Relaxed structures: amorphous SiO2/HfO2 with an oxide layer of 75% La and 25% Gd

Each slab has the added oxide between SiO2 below and HfO2 above. Learned potentials melted, quenched and relaxed it. DFT then relaxed only its middle, for up to 12 steps.

A slab (Gd2Hf24La6O108Si24), relaxed in r2SCAN:
164
Lattice="10.5 0 0 0 10.5 0 0 0 30" pbc="T T F"
O 0.076 7.246 5.383
O 2.615 6.814 5.559
O 7.717 6.801 5.912
O 5.443 2.107 6.05
O 3.907 4.44 5.964
O 1.752 9.341 6.025
O 6.523 4.466 6.101
Si 1.427 7.761 6.135
O 3.986 0.092 6.209
O 5.176 6.732 6.201
Si 9.23 7.217 6.312
Si 3.738 6.014 6.391
O 6.92 10.473 6.395
Si 5.208 3.607 6.527
O 9.103 8.836 6.498
Si 5.449 0.635 6.729
Si 6.545 5.991 6.668
Si 2.524 10.424 6.957
O 1.488 1.186 7.183
Si 8.323 10.082 7.166
O 9.348 0.839 7.368
O 10.342 3.313 7.397
O 9.539 5.99 7.356
O 1.266 7.563 7.751
Si 0.108 1.765 7.877
O 3.376 6.123 7.976
O 5.057 3.62 8.143
Si 10.142 4.735 8.177
O 5.37 0.556 8.348
O 6.45 5.825 8.319
O 2.964 9.984 8.475
O 7.96 9.428 8.592
Si 2.001 6.512 8.747
O 1.083 5.178 8.787
Si 5.653 4.68 9.206
Si 4.172 0.146 9.354
O 0.396 1.921 9.425
O 9.261 4.444 9.53
O 4.555 5.441 10.115
Si 8.53 9.503 10.173
O 3.376 1.23 10.265
O 6.569 3.947 10.323
O 2.067 6.942 10.295
O 4.759 9.568 10.4
O 8.865 0.63 10.488
O 9.795 8.732 10.739
Si 10.198 1.456 10.773
Si 9.597 4.407 11.106
O 7.274 9.147 11.174
O 0.908 0.658 11.521
Si 2.559 0.947 11.649
O 9.827 2.824 11.627
O 0.397 5.202 11.566
Si 4.345 5.917 11.631
Si 1.627 6.258 11.745
O 4.254 7.498 11.844
Si 6.807 4.341 11.877
Si 4.378 9.081 11.891
O 8.32 4.937 11.972
O 2.94 5.355 12.194
O 3.051 9.966 12.31
O 5.665 5.376 12.455
O 2.822 2.079 12.682
Si 7.099 9.517 12.746
O 6.703 3.08 12.806
O 1.293 7.382 12.795
O 7.303 0.618 12.886
La 0.003 9.125 13.135
O 5.491 9.321 13.067
O 8.124 8.775 13.735
Si 6.813 1.837 13.821
La 10.237 2.56 14.303
O 0.66 0.602 14.375
O 5.463 1.735 14.702
La 3.048 1.197 14.812
O 8.043 2.081 14.86
O 1.865 3.17 14.908
O 1.158 5.671 15.315
O 6.207 7.129 15.472
La 4.93 5.255 15.552
O 10.458 8.31 15.708
Si 1.532 4.283 16.048
O 3.488 7.228 15.96
Gd 8.183 7.959 15.972
Hf 5.004 8.596 16.206
O 3.627 9.995 16.182
Hf 1.51 7.268 16.445
O 6.763 9.664 16.436
O 6.554 4.279 16.601
O 0.112 3.745 16.666
O 2.993 4.417 16.788
La 6.734 1.906 16.855
O 1.07 6.08 18.087
O 1.63 8.478 18.094
O 5.113 8.436 18.176
O 8.338 8.417 18.193
O 8.209 0.648 18.346
O 1.596 0.911 18.333
O 8.394 3.232 18.33
La 10.284 9.922 18.313
O 5.266 0.588 18.409
O 5.046 3.179 18.397
O 5.006 5.761 18.412
O 8.469 5.78 18.39
Hf 10.139 4.423 18.64
Gd 3.261 9.916 18.59
Hf 6.769 4.533 18.715
O 1.544 3.66 18.834
Hf 3.415 4.364 18.837
Hf 6.777 9.675 18.768
Hf 4.956 7.128 19.942
Hf 8.535 7.127 19.918
Hf 1.445 7.164 19.875
Hf 5.04 1.85 20.029
Hf 8.482 1.892 19.997
Hf 1.497 2.002 20.012
O 10.259 8.243 20.002
O 10.138 3.042 20.143
O 3.252 8.193 20.064
O 6.753 3.023 20.196
O 6.721 8.233 20.172
O 3.374 2.998 20.303
O 3.186 5.728 20.332
O 3.294 0.553 20.45
O 10.226 0.571 20.373
O 6.743 5.74 20.389
O 10.257 5.732 20.352
O 6.777 0.437 20.451
O 1.503 6.891 22.049
O 8.496 6.885 22.047
O 1.499 1.643 22.068
O 4.99 1.643 22.068
O 8.496 1.639 22.066
O 4.986 6.891 22.05
O 8.498 9.611 22.244
O 1.498 4.361 22.261
O 4.998 4.362 22.261
O 8.497 4.356 22.252
O 1.501 9.615 22.251
O 4.996 9.616 22.251
Hf 3.248 0.234 22.549
Hf 6.748 0.229 22.543
Hf 10.249 0.228 22.544
Hf 3.247 5.479 22.54
Hf 6.748 5.473 22.535
Hf 10.248 5.472 22.535
Hf 1.5 8.139 23.636
Hf 4.996 8.14 23.636
Hf 8.498 8.137 23.631
Hf 1.498 2.892 23.655
Hf 4.997 2.892 23.655
Hf 8.498 2.889 23.651
O 3.247 1.596 24.031
O 6.748 1.593 24.021
O 10.247 1.591 24.023
O 3.246 6.846 24.014
O 6.746 6.844 24.001
O 10.249 6.841 24.003
O 3.248 4.041 24.074
O 6.751 4.038 24.073
O 10.244 4.037 24.073
O 3.248 9.289 24.067
O 6.75 9.284 24.063
O 10.246 9.282 24.061

A slab (Gd2Hf24La6O108Si24), relaxed in r2SCAN:
164
Lattice="10.5 0 0 0 10.5 0 0 0 30" pbc="T T F"
O 3.533 9.895 5.406
O 1.272 0.677 5.495
O 3.287 2.171 5.462
O 9.991 2.781 5.849
O 3.229 7.18 5.756
Si 2.821 0.724 6.009
O 2.45 4.68 5.973
O 5.011 3.895 6.15
O 9.232 0.253 6.198
Si 0.002 1.269 6.256
O 7.404 2.807 6.306
Si 3.462 3.5 6.369
Si 3.416 8.642 6.437
Si 2.376 6.126 6.667
Si 8.826 3.444 6.777
O 0.836 6.633 6.829
O 8.62 5.064 6.876
Si 6.089 3.212 7.153
O 1.993 8.897 7.233
O 7.237 9.408 7.324
O 4.726 8.61 7.37
Si 8.752 9.887 7.498
O 3.221 0.674 7.616
O 6.768 6.92 7.57
O 9.786 8.64 7.67
O 0.48 1.343 7.816
Si 0.744 7.982 7.759
O 5.498 1.942 7.976
O 3.233 3.182 7.968
Si 7.53 5.58 7.992
Si 6.188 8.374 7.988
O 6.457 4.384 8.205
O 3.021 6.167 8.182
O 9.069 2.975 8.319
Si 3.953 1.817 8.517
O 8.807 0.345 8.817
Si 9.789 1.639 8.876
O 1.177 7.637 9.301
O 8.304 5.81 9.38
Si 2.57 6.827 9.597
O 6.139 8.568 9.599
O 3.813 1.589 10.092
O 3.771 7.708 10.192
O 10.213 1.811 10.413
O 2.288 5.688 10.66
Si 5.284 7.819 10.796
O 6.002 6.485 11.297
La 7.867 5.117 11.379
Si 3.281 2.004 11.584
O 2.436 3.372 11.578
Si 9.42 1.761 11.842
O 8.065 2.682 11.757
Si 1.721 4.789 11.837
O 0.073 4.935 11.89
O 5.154 8.93 12.005
O 2.223 0.924 12.186
O 8.793 0.324 12.295
Gd 6.601 1.008 12.394
O 4.589 2.062 12.526
O 0.037 2.213 12.942
O 2.043 5.376 13.345
Si 1.29 1.306 13.469
O 8.58 5.526 13.725
Si 5.116 9.076 13.655
Hf 0.139 5.822 13.779
O 0.208 7.733 13.9
O 6.589 9.761 13.864
O 3.898 10.119 13.986
O 0.755 10.476 14.216
O 6.516 2.046 14.379
La 9.002 9.511 14.405
O 4.736 7.814 14.586
O 2.06 2.093 14.677
Gd 4.301 1.682 14.915
La 2.191 8.662 14.874
O 8.947 1.459 15.219
Si 8.499 5.366 15.388
Si 7.638 2.34 15.495
O 10.152 5.312 15.685
O 7.881 3.91 15.755
O 7.714 6.602 15.996
O 4.66 3.183 16.423
O 10.153 9.414 16.425
O 5.016 0.13 16.496
La 0.394 1.653 16.541
O 7.464 9.633 16.699
La 5.744 7.567 16.776
O 7.138 1.781 17.004
O 2.404 8.187 17.064
Si 6.417 0.274 17.212
O 4.462 5.666 17.409
Si 4.853 4.115 17.671
O 1.416 3.299 17.872
O 1.706 0.548 18.03
La 1.866 5.696 17.974
Hf 9.066 9.073 17.976
O 7.579 7.788 18.545
O 6.139 3.785 18.674
O 10.251 7.554 18.715
O 4.572 8.391 18.72
Hf 2.688 9.287 18.749
O 9.201 0.478 18.778
O 6.503 0.341 18.852
O 8.978 3.556 18.859
O 3.714 3.775 18.867
O 3.819 0.525 19.216
Hf 2.463 2.114 19.198
Hf 7.535 2.226 19.19
O 2.365 7.397 19.698
O 0.814 5.395 20.056
O 1.045 9.505 20.182
O 6.032 6.041 20.345
O 0.791 2.149 20.354
Hf 10.026 3.95 20.441
Hf 7.539 7.351 20.412
Hf 5.247 0.103 20.526
Hf 10.191 0.431 20.532
Hf 4.425 7.372 20.473
Hf 0.439 7.466 20.502
O 6.12 2.131 20.642
Hf 4.943 3.927 20.55
O 6.192 8.801 20.815
O 9.061 8.949 20.901
O 8.787 2.076 20.969
O 3.534 2.428 20.989
O 3.668 5.521 21.032
O 8.876 5.764 20.99
O 3.661 9.231 21.031
O 4.846 0.4 22.604
O 10.098 0.39 22.618
O 4.847 3.897 22.604
O 10.1 3.892 22.62
O 4.848 7.399 22.6
O 10.099 7.394 22.621
O 2.319 0.394 22.799
O 7.572 0.404 22.811
O 2.322 3.897 22.802
O 7.574 3.9 22.809
O 2.319 7.397 22.798
O 7.576 7.402 22.809
Hf 3.439 2.147 23.085
Hf 8.69 2.15 23.105
Hf 3.438 5.649 23.085
Hf 8.691 5.65 23.105
Hf 3.438 9.147 23.082
Hf 8.69 9.153 23.103
Hf 0.857 0.393 24.198
Hf 6.098 0.402 24.192
Hf 0.859 3.894 24.2
Hf 6.1 3.901 24.192
Hf 0.858 7.395 24.199
Hf 6.1 7.402 24.189
O 2.009 2.143 24.617
O 10.067 2.144 24.573
O 4.809 2.154 24.561
O 7.25 2.153 24.627
O 2.005 5.648 24.617
O 10.062 5.643 24.578
O 4.807 5.654 24.559
O 7.247 5.652 24.622
O 2.007 9.142 24.617
O 4.807 9.152 24.556
O 7.247 9.153 24.623
O 10.063 9.15 24.577

A slab (Gd2Hf24La6O108Si24), relaxed in r2SCAN:
164
Lattice="10.5 0 0 0 10.5 0 0 0 29" pbc="T T F"
O 6.418 1.572 5.305
O 6.151 4.342 5.331
O 4.098 6.416 5.306
O 1.29 6.825 5.35
O 8.534 3.008 5.478
O 9.166 7.465 5.45
O 7.341 9.453 5.612
O 0.769 2.7 5.877
Si 6.956 3.012 5.874
O 10.021 4.987 5.939
Si 5.498 5.743 5.938
O 6.619 6.899 5.882
O 4.811 10.078 5.87
Si 2.75 7.057 6.045
Si 6.309 0.128 6.064
Si 10.364 6.546 6.08
Si 7.791 7.989 6.165
O 2.642 0.963 6.335
Si 9.867 3.431 6.285
O 2.774 8.665 6.276
Si 3.431 10.082 6.699
Si 2.055 2.389 6.833
O 3.116 3.634 6.853
O 5.06 5.32 7.444
O 2.64 6.227 7.439
O 6.863 2.955 7.507
O 6.517 0.387 7.649
O 10.346 6.828 7.691
Si 3.524 4.917 7.798
O 8.091 8.083 7.772
O 9.66 3.035 7.86
O 3.594 10.123 8.305
O 1.585 2.335 8.391
Si 6.589 1.735 8.534
Si 9.029 7.041 8.611
O 8.13 5.674 8.785
Si 0.221 2.926 9.074
O 5.161 2.134 9.236
O 3.717 4.419 9.357
O 7.697 1.674 9.649
O 0.353 4.384 9.795
O 9.666 7.809 9.845
Si 3.334 9.541 9.904
Si 4.912 3.51 10.084
O 1.891 8.586 10.102
O 10.215 1.968 10.249
O 6.401 4.205 10.195
Si 7.388 5.457 10.2
O 4.735 8.763 10.319
O 6.479 6.765 10.373
Si 0.522 7.899 10.72
Si 8.77 1.462 10.809
O 9.023 10.38 10.888
O 3.105 0.181 11.067
Si 10.302 4.977 11.235
O 8.671 5.287 11.229
Si 5.868 7.981 11.248
O 0.744 6.374 11.311
O 4.529 3.263 11.611
O 7.269 8.722 11.745
O 10.251 8.54 12.05
Si 8.745 9.356 12.085
O 8.343 2.112 12.204
O 0.198 4.061 12.47
O 5.159 7.374 12.543
Si 3.024 0.146 12.742
La 2.549 3.788 12.752
O 4.557 0.475 13.309
O 2.525 9.226 13.269
O 2.117 1.347 13.422
La 6.36 3.042 13.514
O 8.815 9.96 13.547
O 2.554 5.858 13.793
La 1.13 7.596 13.967
La 9.935 1.82 14.108
O 4.012 3.201 14.446
O 6.338 5.153 14.413
Hf 5.905 7.123 14.366
Si 5.401 0.134 14.671
O 5.965 9.144 14.667
O 6.699 1.081 14.795
O 8.598 3.379 14.901
O 7.842 7.333 14.888
O 1.441 3.272 15.384
Gd 8.116 9.414 15.621
Hf 2.919 1.912 15.712
Gd 8.238 5.321 15.736
O 10.026 0.066 15.823
La 3.154 5.158 15.864
O 0.37 6.848 15.931
O 4.455 0.393 16.008
O 4.829 7.017 16.021
O 3.882 3.009 17.046
O 1.615 1.193 17.107
O 6.783 5.143 17.534
O 6.619 9.01 17.514
O 9.254 8.704 17.637
La 0.334 3.341 17.655
O 9.385 5.405 17.711
Hf 0.091 10.478 17.733
O 9.264 1.632 17.838
O 6.365 1.871 17.837
O 1.617 5.318 17.798
O 1.309 8.81 17.814
Hf 0.236 7.014 17.947
Hf 5.398 0.102 18.02
O 4.285 5.458 17.957
Hf 5.337 7.246 18.012
Hf 5.46 3.682 18.206
O 4.15 8.933 18.161
Hf 7.973 1.801 19.323
O 1.965 2.946 19.326
Hf 8.116 5.289 19.29
O 6.892 7.078 19.301
Hf 8.053 8.824 19.273
Hf 2.88 5.29 19.378
Hf 2.575 8.748 19.37
O 6.81 0.024 19.524
O 4.061 0.776 19.469
O 6.959 3.598 19.597
O 1.611 7.013 19.563
O 1.651 0.193 19.653
O 9.411 7.089 19.733
O 9.4 10.444 19.715
Si 2.594 1.528 19.765
O 9.441 3.61 19.765
O 4.304 3.767 19.842
O 4.114 7.068 19.787
O 3.018 1.841 21.412
O 8.268 1.84 21.415
O 3.018 5.343 21.412
O 8.268 5.341 21.414
O 3.019 8.84 21.411
O 8.268 8.839 21.413
O 0.295 1.838 21.614
O 5.547 1.84 21.61
O 0.296 5.337 21.612
O 5.547 5.339 21.609
O 0.296 8.838 21.611
O 5.546 8.84 21.608
Hf 4.435 0.091 21.896
Hf 9.685 0.086 21.899
Hf 4.435 3.59 21.895
Hf 9.684 3.587 21.9
Hf 4.434 7.09 21.894
Hf 9.683 7.087 21.899
Hf 1.771 1.837 22.999
Hf 7.02 1.838 22.999
Hf 1.771 5.337 22.999
Hf 7.021 5.339 22.999
Hf 1.772 8.836 22.998
Hf 7.019 8.839 22.998
O 0.626 0.086 23.424
O 3.068 0.089 23.368
O 5.875 0.09 23.421
O 8.317 0.088 23.372
O 0.626 3.587 23.427
O 3.067 3.589 23.367
O 5.875 3.591 23.423
O 8.316 3.59 23.373
O 0.627 7.087 23.424
O 3.068 7.09 23.37
O 5.876 7.09 23.421
O 8.317 7.09 23.374

A slab (Gd2Hf24La6O108Si24), relaxed in r2SCAN:
164
Lattice="10.5 0 0 0 10.5 0 0 0 29" pbc="T T F"
O 2.559 4.74 5.131
O 4.433 6.752 5.145
O 5.259 4.156 5.201
O 10.474 4.151 5.468
Si 4.066 5.213 5.579
O 2.59 8.597 5.578
O 5.133 9.379 5.641
O 5.955 1.586 5.686
O 7.864 3.404 5.879
O 10.284 9.016 5.856
Si 4.122 8.143 5.984
Si 6.244 3.152 6.065
Si 1.242 4.993 6.083
O 0.971 6.608 6.114
O 7.634 10.082 6.142
Si 6.064 0.06 6.299
Si 1.165 8.214 6.285
Si 9.262 3.897 6.543
Si 8.955 9.348 6.781
O 3.843 5.244 7.178
O 9.126 5.378 7.185
O 8.441 7.936 7.355
O 5.896 3.523 7.611
O 1.379 4.453 7.634
O 4.256 7.725 7.582
O 5.434 0.229 7.799
O 9.848 2.943 7.758
O 1.408 8.662 7.818
O 6.817 6.023 7.959
Si 8.358 6.497 8.035
O 9.446 10.3 7.995
Si 3.867 6.323 8.372
Si 0.545 3.571 8.732
Si 6.134 4.733 8.672
O 2.426 6.565 9.089
Si 5.938 0.243 9.324
O 1.407 2.319 9.296
Si 1.864 8.082 9.26
O 7.378 10.004 9.268
Si 8.789 0.283 9.389
O 4.848 5.486 9.363
O 8.72 6.73 9.567
O 3.142 8.848 9.811
O 5.996 1.717 9.944
O 8.539 1.811 9.873
O 7.056 4.077 9.862
O 0.093 4.469 9.995
O 3.454 0.854 10.188
O 0.764 8.337 10.413
O 5.375 9.715 10.447
Si 2.099 1.637 10.577
Si 7.228 2.601 10.559
O 9.35 9.971 10.67
Si 3.805 9.88 10.812
La 7.633 7.897 11.05
O 1.161 0.461 11.186
Si 0.296 9.602 11.332
Si 10.416 4.528 11.614
O 5.772 6.858 11.608
O 2.538 2.731 11.669
O 9.415 5.775 12.037
O 7.116 2.625 12.171
O 10.004 3.119 12.229
O 3.956 4.915 12.18
O 1.328 4.972 12.373
O 3.559 9.701 12.351
Si 2.637 4.051 12.602
Si 4.93 6.135 12.735
O 10.455 9.17 12.802
Si 9.297 6.161 13.632
O 8.016 7.215 13.557
O 4.184 7.182 13.757
La 5.446 2.956 13.895
O 5.796 5.352 13.889
O 2.855 3.523 14.125
O 6.29 9.168 14.105
La 9.189 2.463 14.247
O 0.02 7.017 14.243
Hf 4.052 9.231 14.252
O 9.206 4.837 14.526
Si 7.47 8.239 14.719
O 4.515 0.686 14.817
Hf 0.183 9.139 14.815
O 2.183 9.573 14.848
O 0.076 0.673 14.852
O 8.6 9.229 15.294
O 6.996 2.028 15.368
La 2.195 1.412 15.476
La 1.059 5.388 15.663
Hf 5.029 6.284 15.682
O 6.865 7.418 16
O 0.464 3.072 16.067
O 5.499 4.291 16.136
O 3.149 6.13 16.063
O 4.497 8.529 16.103
Gd 6.306 10.492 16.163
O 0.591 8.134 16.549
Hf 6.576 3.079 17.207
O 8.529 3.435 17.427
O 8.69 0.875 17.642
O 5.399 1.48 17.631
O 1.419 1.079 17.683
Gd 2.992 7.83 17.728
Hf 10.225 2.255 17.771
O 8.639 6.47 17.794
O 5.189 6.589 17.847
O 1.283 6.099 17.913
Hf 7.034 7.613 18.205
Hf 10.311 7.598 18.33
O 6.41 9.576 18.387
O 3.57 9.746 18.733
O 6.32 4.031 18.954
O 8.718 8.703 18.978
O 0.26 3.678 19.096
O 3.365 4.178 19.087
O 1.169 8.845 19.078
Hf 5.026 0.466 19.338
Hf 8.432 0.104 19.417
Hf 1.791 0.163 19.423
La 8.583 4.771 19.395
Hf 4.894 5.352 19.474
Hf 1.672 5.058 19.556
O 10.261 1.048 19.815
O 3.259 6.618 19.929
O 6.737 6.63 19.928
O 6.861 1.229 20.005
O 3.352 1.389 20.026
O 10.403 6.404 20.012
O 1.573 0.109 21.606
O 5.072 0.109 21.606
O 8.575 0.109 21.607
O 1.572 5.36 21.605
O 5.073 5.36 21.605
O 8.574 5.36 21.603
O 1.573 2.634 21.798
O 5.073 2.635 21.8
O 8.57 2.635 21.798
O 1.572 7.886 21.796
O 5.073 7.886 21.799
O 8.572 7.886 21.798
Hf 3.322 1.52 22.089
Hf 6.822 1.52 22.089
Hf 10.321 1.52 22.088
Hf 3.322 6.771 22.087
Hf 6.822 6.771 22.087
Hf 10.322 6.77 22.087
Hf 1.573 4.106 23.187
Hf 5.073 4.106 23.188
Hf 8.572 4.107 23.188
Hf 1.573 9.356 23.188
Hf 5.073 9.356 23.189
Hf 8.574 9.356 23.189
O 3.322 0.15 23.564
O 6.822 0.149 23.563
O 10.323 0.15 23.563
O 3.323 2.959 23.614
O 6.822 2.958 23.616
O 10.322 2.959 23.611
O 3.321 5.4 23.561
O 6.824 5.4 23.561
O 10.321 5.401 23.561
O 3.322 8.208 23.613
O 6.823 8.208 23.615
O 10.323 8.208 23.612

A slab (Gd2Hf24La6O108Si24), relaxed in r2SCAN:
164
Lattice="10.5 0 0 0 10.5 0 0 0 29" pbc="T T F"
O 8.712 0.802 5.052
O 3.571 0.845 5.219
O 0.924 1.578 5.166
O 3.072 6.178 5.207
O 9.361 3.34 5.294
O 2.744 3.464 5.307
O 6.132 10.405 5.45
O 8.337 8.736 5.493
Si 9.87 1.815 5.631
O 0.664 5.128 5.615
Si 2.43 1.911 5.736
O 8.807 6.131 5.703
O 4.128 8.732 5.677
Si 7.721 10.218 5.795
Si 2.249 4.91 5.856
Si 9.651 4.77 6.037
Si 4.583 10.281 5.976
Si 3.612 7.319 6.264
Si 8.448 7.494 6.533
O 4.711 6.505 7.142
O 9.931 1.533 7.235
O 7.008 7.413 7.227
O 2.352 7.602 7.273
O 2.51 1.845 7.363
O 7.852 10.403 7.408
O 2.392 4.998 7.481
O 4.439 0.126 7.579
O 9.295 4.494 7.61
O 9.434 7.773 7.811
O 7.606 2.42 7.904
O 6.715 4.896 7.992
Si 6.062 6.389 8.002
Si 8.604 1.15 8.088
Si 2.115 6.365 8.312
Si 3.667 1.329 8.381
Si 7.96 3.932 8.362
O 4.771 2.489 8.757
O 0.711 6.505 9.074
Si 9.998 7.534 9.284
O 5.704 7.023 9.473
O 9.035 0.806 9.597
O 3.121 6.411 9.561
O 3.192 0.562 9.767
O 8.302 4.24 9.915
O 5.043 4.678 10.007
O 10.331 8.962 9.959
Si 4.517 6.129 10.236
O 8.886 6.824 10.23
Si 5.051 3.088 10.265
O 6.436 2.527 10.742
Si 9.652 10.249 10.708
Si 8.42 5.431 11.01
Si 3.706 10.351 11.17
O 5.335 10.263 11.263
O 3.897 2.982 11.441
O 3.128 8.787 11.447
La 6.672 8.201 11.532
O 8.302 9.798 11.531
O 0.118 0.508 11.71
O 4.512 6.67 11.733
O 7.145 5.984 11.798
O 9.538 4.913 12.064
Gd 7.177 1.264 12.239
O 3.11 0.564 12.468
Si 3.738 7.818 12.604
Si 4.079 3.088 13.064
O 8.473 2.71 13.324
O 4.95 8.486 13.433
O 5.493 2.388 13.461
Si 9.172 4.17 13.465
O 4.211 4.668 13.512
La 1.127 1.133 13.608
O 2.753 6.942 13.618
O 2.908 2.509 14.012
O 0.169 3.821 14.096
O 6.874 0.409 14.417
O 8.208 5.004 14.449
Si 3.414 5.638 14.496
La 4.446 0.306 14.552
O 2.187 9.898 14.961
Gd 6.976 3.077 15.25
O 2.182 4.96 15.319
Si 0.77 4.151 15.576
O 4.301 6.387 15.608
La 6.929 6.86 15.627
O 8.243 8.768 15.855
La 2.248 8.04 16.046
O 5.237 1.894 16.255
Hf 7.267 10.365 16.269
O 8.414 1.714 16.376
O 0.699 2.733 16.398
O 10.406 5.259 16.356
O 5.428 9.378 16.376
O 6.577 4.827 16.579
Hf 9.95 1.825 17.724
O 0.639 0.03 17.928
O 0.805 7.402 17.911
O 3.28 3.437 18.016
La 4.817 5.289 17.968
O 6.109 7.362 17.967
O 3.429 7.5 18.032
O 3.414 0.081 18.081
Hf 4.587 1.839 18.085
O 8.645 10.412 18.091
Hf 9.97 5.589 18.242
O 8.762 7.204 18.16
O 9.161 3.68 18.275
O 6.037 0.339 18.405
Hf 4.901 8.988 18.41
Hf 10.033 8.905 18.515
O 5.996 2.993 18.866
O 0.919 2.083 19.37
O 1.059 5.291 19.362
Hf 2.047 0.221 19.562
Hf 7.324 7.132 19.633
Hf 2.204 7.211 19.618
Hf 7.482 0.045 19.736
Hf 2.216 3.613 19.676
Hf 7.61 3.758 19.665
O 6.371 5.41 19.743
O 0.971 8.942 19.927
O 6.239 8.88 19.958
O 3.438 1.849 20.108
O 8.447 1.851 20.078
O 3.409 5.467 20.102
O 8.839 5.497 20.101
O 3.492 8.925 20.109
O 8.775 8.926 20.144
O 2.303 0.174 21.763
O 7.556 0.169 21.762
O 2.304 3.662 21.754
O 7.558 3.68 21.754
O 2.309 7.151 21.76
O 7.561 7.179 21.753
O 4.833 3.671 21.942
O 4.834 7.167 21.943
O 4.828 0.172 21.958
O 10.082 0.17 21.968
O 10.081 3.673 21.956
O 10.088 7.174 21.953
Hf 3.712 1.922 22.244
Hf 8.969 1.923 22.246
Hf 3.713 5.417 22.238
Hf 8.969 5.425 22.239
Hf 3.72 8.916 22.241
Hf 8.969 8.92 22.251
Hf 6.3 0.172 23.342
Hf 1.053 3.669 23.343
Hf 6.297 3.675 23.334
Hf 1.052 7.165 23.345
Hf 6.302 7.17 23.334
Hf 1.053 0.169 23.352
O 2.343 1.922 23.72
O 7.589 1.929 23.708
O 2.342 5.408 23.714
O 7.589 5.429 23.705
O 2.344 8.912 23.708
O 7.592 8.921 23.718
O 5.15 1.928 23.767
O 10.402 1.923 23.776
O 5.148 5.422 23.764
O 10.399 5.423 23.772
O 5.153 8.918 23.766
O 10.404 8.915 23.782

A slab (Gd2Hf24La6O108Si24), relaxed in r2SCAN:
164
Lattice="10.5 0 0 0 10.5 0 0 0 30" pbc="T T F"
O 4.519 5.859 5.419
O 4.384 8.617 5.52
O 6.736 7.377 5.558
O 4.951 3.143 5.753
O 8.844 5.83 5.896
Si 5.155 7.275 5.941
O 5.227 0.574 5.955
O 8.979 3.137 6.095
O 2.621 10.382 6.207
O 0.638 4.596 6.352
Si 4.517 4.554 6.41
Si 4.161 9.939 6.427
Si 8.043 7.101 6.492
O 8.569 0.456 6.601
Si 9.541 4.578 6.611
O 9.036 8.365 6.554
O 1.422 2.11 6.662
Si 5.426 1.963 6.77
Si 8.461 1.982 7.117
O 3.075 4.313 7.103
Si 1.598 0.597 7.243
Si 1.624 3.633 7.217
O 6.899 2.22 7.336
Si 9.264 9.726 7.391
O 0.322 10.137 7.436
O 5.689 4.797 7.516
O 5.017 7.252 7.568
O 7.51 6.721 7.99
O 4.508 1.939 8.124
O 4.37 9.854 8.066
O 9.303 4.631 8.245
Si 6.006 6.187 8.289
O 9.339 2.092 8.498
O 2.257 0.732 8.722
O 1.1 3.578 8.77
Si 3.866 0.668 8.908
O 8.564 9.489 8.858
Si 10.008 3.449 9.13
O 5.88 6.056 9.862
O 10.092 8.115 10.327
Si 8.619 8.824 10.343
O 4.218 0.46 10.462
O 9.702 3.86 10.625
O 7.623 7.541 10.597
O 4.284 7.326 11.041
Si 5.972 7.285 11.038
O 1.729 7.208 11.139
O 5.907 9.005 11.436
O 8.526 9.746 11.645
Si 0.396 7.915 11.711
Si 3.072 6.683 11.798
Si 4.962 10.279 11.751
La 1.756 0.86 11.888
O 2.936 5.105 11.866
La 8.591 5.356 11.902
O 3.262 2.51 12.181
O 10.302 1.751 12.271
O 6.338 6.464 12.446
O 0.89 9.251 12.501
O 5.845 0.706 12.705
O 3.698 9.743 12.682
O 10.074 7.037 12.838
Si 3.104 3.894 12.922
O 8.134 3.329 12.972
Si 9.23 2.206 13.35
O 3.273 7.171 13.426
Gd 7.32 9.578 13.433
O 4.435 4.29 13.782
Si 3.872 8.686 13.936
O 8.327 0.999 14.018
O 1.847 3.919 13.988
Hf 5.312 6.048 14.221
O 5.397 8.27 14.267
O 1.943 1.278 14.356
La 6.199 2.535 14.46
O 10.09 2.673 14.708
La 0.661 8.447 14.743
Si 1.217 2.671 14.847
O 6.778 4.904 14.769
O 8.753 8.718 15.152
O 2.961 9.15 15.173
O 6.478 0.203 15.77
O 4.412 1.734 16.083
O 4.974 6.077 16.186
O 0.659 10.258 16.199
La 8.8 0.599 16.336
Hf 2.484 0.609 16.39
O 1.545 2.617 16.449
O 7.388 2.949 16.592
O 7.987 6.527 16.553
Si 8.834 7.867 16.583
Hf 6.657 5.081 16.843
Si 5.35 0.632 16.873
O 10.441 7.59 16.85
O 4.17 10.064 17.228
O 8.258 8.947 17.655
La 4.127 7.675 17.907
O 2.092 1.013 18.349
O 6.178 1.021 18.281
O 5.965 3.949 18.416
O 2.174 6.263 18.445
O 9.228 1.344 18.525
Gd 0.576 2.733 18.531
O 9.145 4.014 18.463
O 6.153 6.38 18.514
Hf 7.539 2.761 18.775
Hf 0.708 7.635 18.872
O 9.277 6.812 18.985
O 2.457 8.802 19.087
Hf 7.438 7.842 19.228
O 5.634 8.872 19.231
O 0.171 9.406 19.74
Hf 2.19 0.011 20.059
O 3.977 4.056 20.14
O 0.708 4.198 20.109
Hf 5.922 0.071 20.157
Hf 9.313 0.21 20.243
Hf 5.708 5.111 20.154
Hf 9.31 5.188 20.157
Hf 2.479 5.289 20.223
O 7.546 4.071 20.385
O 7.768 9.427 20.402
O 4.058 0.733 20.539
O 0.589 1.321 20.63
O 7.503 1.436 20.569
O 4.134 6.568 20.599
O 7.513 6.548 20.734
O 0.699 6.683 20.658
O 2.355 0.146 22.305
O 5.847 0.144 22.306
O 9.342 0.144 22.307
O 2.351 5.402 22.28
O 5.845 5.398 22.284
O 9.343 5.399 22.281
O 2.352 2.673 22.49
O 5.847 2.671 22.5
O 9.348 2.67 22.496
O 2.354 7.929 22.478
O 5.856 7.927 22.481
O 9.351 7.928 22.479
Hf 0.6 1.558 22.788
Hf 4.099 1.555 22.792
Hf 7.596 1.556 22.793
Hf 0.602 6.813 22.759
Hf 4.103 6.81 22.76
Hf 7.602 6.809 22.763
Hf 2.351 4.151 23.869
Hf 5.847 4.151 23.876
Hf 9.349 4.15 23.871
Hf 2.355 9.389 23.882
Hf 5.854 9.388 23.885
Hf 9.352 9.388 23.884
O 0.598 5.442 24.23
O 4.097 5.442 24.238
O 7.596 5.443 24.239
O 0.601 0.184 24.258
O 4.101 0.182 24.267
O 7.596 0.185 24.268
O 0.601 3.003 24.305
O 4.096 3 24.312
O 7.599 3.003 24.311
O 0.603 8.24 24.297
O 4.105 8.239 24.297
O 7.606 8.239 24.302
